Relaxed structures from a DFT study of Mg substituting for Si at the (110) twin boundary in MnP-type NiSi

They can include metastable forms and reference structures, such as a clean host or a free molecule. Learned potentials proposed many of the starting structures, and made any amorphous part.

A bicrystal and its third vector (MgNi72Si71), relaxed in r2SCAN:
144
Lattice="5.5689 6.1081 -0.0013 -5.5689 6.1081 -0.001 -0.0006 -0.0048 25.0611" pbc="T T T"
Ni -0.309 5.522 0.008
Ni -0.31 11.631 0.005
Si -0.963 3.304 0.411
Si -0.962 9.412 0.41
Si -1.76 7.001 0.97
Si 3.807 7 0.975
Ni 0.385 1.611 1.333
Ni -2.457 4.825 1.303
Ni 3.111 4.823 1.301
Ni 0.386 7.719 1.335
Si -4.617 5.463 1.929
Si 0.954 5.465 1.93
Si 1.888 3.075 2.233
Si 1.891 9.183 2.236
Ni -0.348 3.759 2.727
Ni -0.344 9.862 2.729
Ni -3.112 6.894 2.859
Ni 2.458 6.896 2.867
Si -0.905 1.533 3.273
Si -0.907 7.638 3.269
Si -1.852 5.163 3.635
Si 3.724 5.163 3.623
Ni -2.441 2.939 4.195
Ni -5.223 5.923 4.157
Ni 0.343 5.922 4.159
Ni -2.441 9.047 4.189
Si 0.94 3.658 4.638
Si 0.945 9.774 4.647
Si -3.714 7.344 5.087
Si 1.86 7.343 5.095
Ni -0.341 1.96 5.534
Ni -0.34 8.077 5.522
Ni -3.124 5.088 5.577
Ni 2.448 5.086 5.552
Si -0.934 5.812 6.069
Si 4.646 5.801 6.066
Si -1.865 3.362 6.457
Si -1.854 9.481 6.454
Ni 0.323 4.08 6.925
Ni 0.344 10.194 6.948
Ni -2.446 7.215 6.997
Ni 3.131 7.199 7.012
Si 0.93 7.95 7.442
Si 0.929 1.844 7.455
Si 1.791 5.513 7.804
Si -3.735 5.516 7.875
Ni 5.236 6.248 8.333
Ni -0.353 6.251 8.328
Ni 2.445 3.26 8.357
Ni 2.455 9.364 8.369
Si -0.913 4.028 8.903
Si -0.918 10.136 8.905
Si -1.878 7.667 9.251
Si 3.727 7.666 9.283
Ni 3.098 5.457 9.6
Ni 0.363 2.321 9.694
Ni 0.318 8.397 9.655
Ni -2.432 5.446 9.765
Si -4.712 6.096 10.326
Si 0.939 6.117 10.282
Si 1.931 3.76 10.626
Si 1.877 9.861 10.575
Ni 2.349 7.706 11.127
Ni -0.289 4.347 11.231
Ni -3.149 7.535 11.178
Ni -0.214 10.337 11.257
Si -1.016 2.176 11.586
Si -1.018 8.242 11.577
Mg 3.676 5.837 12.043
Si -1.813 5.844 12.104
Ni -2.461 3.653 12.541
Ni 0.34 6.664 12.524
Ni 0.386 0.631 12.552
Ni 3.056 3.501 12.598
Si 0.975 8.896 12.939
Si 0.949 2.786 12.976
Si -3.808 5.215 13.496
Si 1.715 5.151 13.523
Ni -0.408 4.476 13.885
Ni -3.075 7.375 13.861
Ni 2.429 7.411 13.895
Ni -0.357 10.574 13.872
Si 4.641 6.748 14.429
Si -0.917 6.737 14.46
Si -1.902 3.022 14.791
Si -1.862 9.128 14.793
Ni 0.335 2.341 15.294
Ni 3.119 5.316 15.342
Ni 0.349 8.452 15.291
Ni -2.447 5.324 15.393
Si 0.899 4.572 15.816
Si 0.911 10.687 15.801
Si -3.711 7.049 16.17
Si 1.863 7.039 16.18
Ni 2.441 3.17 16.729
Ni -0.339 6.297 16.705
Ni 5.226 6.296 16.686
Ni 2.434 9.277 16.739
Si -0.951 2.439 17.198
Si -0.946 8.549 17.195
Si -1.858 4.877 17.62
Si 3.709 4.884 17.598
Ni 0.338 4.139 18.067
Ni -2.448 7.127 18.122
Ni 3.122 7.129 18.128
Ni 0.339 10.25 18.063
Si -4.647 6.41 18.599
Si 0.928 6.411 18.608
Si 1.857 2.739 18.994
Si 1.854 8.851 18.999
Ni -0.338 2.021 19.491
Ni -3.128 5.01 19.535
Ni 2.446 5.008 19.528
Ni -0.338 8.129 19.489
Si -0.931 4.278 19.977
Si -0.93 10.387 19.97
Si -1.844 6.707 20.416
Si 3.726 6.706 20.419
Ni -2.441 2.857 20.906
Ni -5.227 5.985 20.869
Ni 0.343 5.983 20.868
Ni -2.44 8.966 20.9
Si 0.934 2.099 21.43
Si 0.933 8.207 21.432
Si -3.692 4.577 21.792
Si 1.88 4.577 21.789
Ni -0.328 3.831 22.201
Ni -0.329 9.939 22.198
Ni -3.131 6.802 22.331
Ni 2.437 6.802 22.334
Si -0.896 6.119 22.823
Si 4.672 6.12 22.824
Si -1.833 2.401 23.135
Si -1.833 8.509 23.129
Ni -2.4 4.656 23.728
Ni 3.17 4.656 23.727
Ni 0.326 1.76 23.758
Ni 0.324 7.868 23.759
Si 1.024 3.937 24.088
Si 1.023 10.046 24.089
Si -3.749 6.348 24.649
Si 1.821 6.348 24.651
Ni -3.094 8.566 25.051
Ni 2.473 8.567 25.055

A bicrystal and its third vector (MgNi36Si35), relaxed in r2SCAN:
72
Lattice="5.5689 0 0.0001 0 6.1081 -0.009 0.0005 -0.0371 25.0915" pbc="T T T"
Ni 5.255 5.519 0.006
Si 4.604 3.297 0.405
Si 3.802 0.889 0.974
Ni 0.381 1.605 1.335
Ni 3.107 4.819 1.298
Si 0.95 5.457 1.928
Si 1.887 3.068 2.232
Ni 5.218 3.749 2.723
Ni 2.452 0.78 2.867
Si 4.657 1.526 3.272
Si 3.717 5.154 3.622
Ni 3.122 2.932 4.192
Ni 0.339 5.916 4.157
Si 0.935 3.651 4.639
Si 1.854 1.229 5.098
Ni 5.223 1.954 5.53
Ni 2.439 5.079 5.549
Si 4.632 5.797 6.067
Si 3.702 3.36 6.46
Ni 0.322 4.07 6.93
Ni 3.124 1.09 7.013
Si 0.93 1.849 7.458
Si 1.781 5.51 7.796
Ni 5.224 0.148 8.331
Ni 2.454 3.263 8.369
Si 4.664 4.052 8.935
Si 3.735 1.583 9.27
Ni 3.088 5.494 9.583
Ni 0.347 2.325 9.675
Si 0.899 -0.009 10.328
Si 1.986 3.788 10.622
Ni 2.373 1.562 11.086
Ni 5.421 4.217 11.299
Si 4.572 2.124 11.607
Mg 3.677 5.798 12.052
Ni 0.424 0.561 12.551
Ni 3.066 3.466 12.638
Si 0.965 2.722 13
Si 1.708 5.104 13.534
Ni 5.18 4.396 13.916
Ni 2.458 1.237 13.956
Si 4.669 0.573 14.451
Si 3.695 2.953 14.837
Ni 0.34 2.274 15.341
Ni 3.125 5.257 15.366
Si 0.903 4.516 15.835
Si 1.868 0.866 16.216
Ni 5.229 0.129 16.723
Ni 2.431 3.11 16.765
Si 4.614 2.376 17.236
Si 3.705 4.825 17.622
Ni 0.335 4.079 18.093
Ni 3.122 0.957 18.168
Si 0.925 0.24 18.632
Si 1.849 2.678 19.027
Ni 5.228 1.956 19.525
Ni 2.441 4.941 19.556
Si 4.635 4.214 19.998
Si 3.722 0.531 20.452
Ni 3.127 2.794 20.93
Ni 0.34 5.919 20.896
Si 0.931 2.034 21.463
Si 1.876 4.512 21.818
Ni 5.237 3.766 22.226
Ni 2.433 0.629 22.366
Si 4.67 6.053 22.845
Si 3.736 2.335 23.16
Ni 0.323 1.694 23.79
Ni 3.168 4.589 23.754
Si 1.022 3.872 24.116
Si 1.818 0.171 24.683
Ni 2.471 2.39 25.081
